Relaxed structures from a DFT study of gaseous Ru(EtCp)Et; name: ethyl(ethylcyclopentadienyl)ruthenium

They can include metastable forms and fragments. An ion may have rearranged or come apart. Learned potentials proposed many of the starting structures.

The neutral form of Ru(EtCp)Et (9 C, 14 H and 1 Ru atoms, singlet), relaxed in ωB97X-D3(BJ):
24
pbc="F F F"
Ru -0.736 -0.833 0.609
C -0.649 1.245 0.935
C 0.684 0.689 0.779
C 1.707 1.075 -0.254
C 1.114 1.5 -1.595
C 0.881 -0.233 1.863
C -0.328 -0.246 2.639
C -1.249 0.708 2.117
H -1.103 1.985 0.277
H 2.321 1.898 0.155
H 2.389 0.222 -0.399
H 0.496 0.695 -2.021
H 1.909 1.741 -2.318
H 0.479 2.395 -1.493
H 1.785 -0.805 2.067
H -0.512 -0.889 3.501
H -2.233 0.948 2.517
C -1.496 -1.472 -1.468
C -0.175 -1.994 -0.986
H -2.062 -0.814 -0.632
H -1.462 -0.766 -2.308
H -2.269 -2.233 -1.652
H -0.2 -3.071 -0.746
H 0.708 -1.745 -1.587

The cation of Ru(EtCp)Et (9 C, 14 H and 1 Ru atoms, charge +1, doublet), relaxed in ωB97X-D3(BJ):
24
pbc="F F F"
Ru -0.922 -0.896 0.603
C -0.778 1.25 1.009
C 0.513 0.651 0.69
C 1.45 1.086 -0.4
C 0.78 1.761 -1.594
C 0.802 -0.305 1.731
C -0.308 -0.315 2.629
C -1.246 0.681 2.212
H -1.277 2.026 0.429
H 2.162 1.788 0.068
H 2.053 0.222 -0.719
H 0.032 1.108 -2.07
H 1.529 2.019 -2.355
H 0.277 2.696 -1.303
H 1.708 -0.904 1.818
H -0.415 -0.958 3.504
H -2.204 0.891 2.693
C -1.029 -1.592 -1.581
C 0.043 -2.114 -0.698
H -1.653 -0.71 -1.045
H -0.694 -1.026 -2.459
H -1.818 -2.308 -1.846
H -0.085 -3.151 -0.346
H 1.081 -1.898 -0.97

The anion of Ru(EtCp)Et (9 C, 14 H and 1 Ru atoms, charge -1, doublet), relaxed in ωB97X-D3(BJ):
24
pbc="F F F"
Ru -0.716 -0.887 0.22
C -0.639 1.193 1.089
C 0.658 0.589 0.989
C 1.854 1.131 0.25
C 1.493 1.892 -1.025
C 0.674 -0.581 1.84
C -0.63 -0.713 2.436
C -1.441 0.353 1.936
H -0.967 2.113 0.604
H 2.444 1.79 0.918
H 2.508 0.28 -0.007
H 0.885 1.247 -1.678
H 2.395 2.215 -1.574
H 0.898 2.792 -0.797
H 1.548 -1.201 2.048
H -0.942 -1.475 3.151
H -2.486 0.53 2.198
C -1.646 -1.563 -1.749
C -0.148 -1.581 -1.674
H -2.191 -1.254 -0.699
H -2.083 -0.832 -2.449
H -2.125 -2.543 -1.916
H 0.293 -2.591 -1.734
H 0.365 -0.904 -2.377
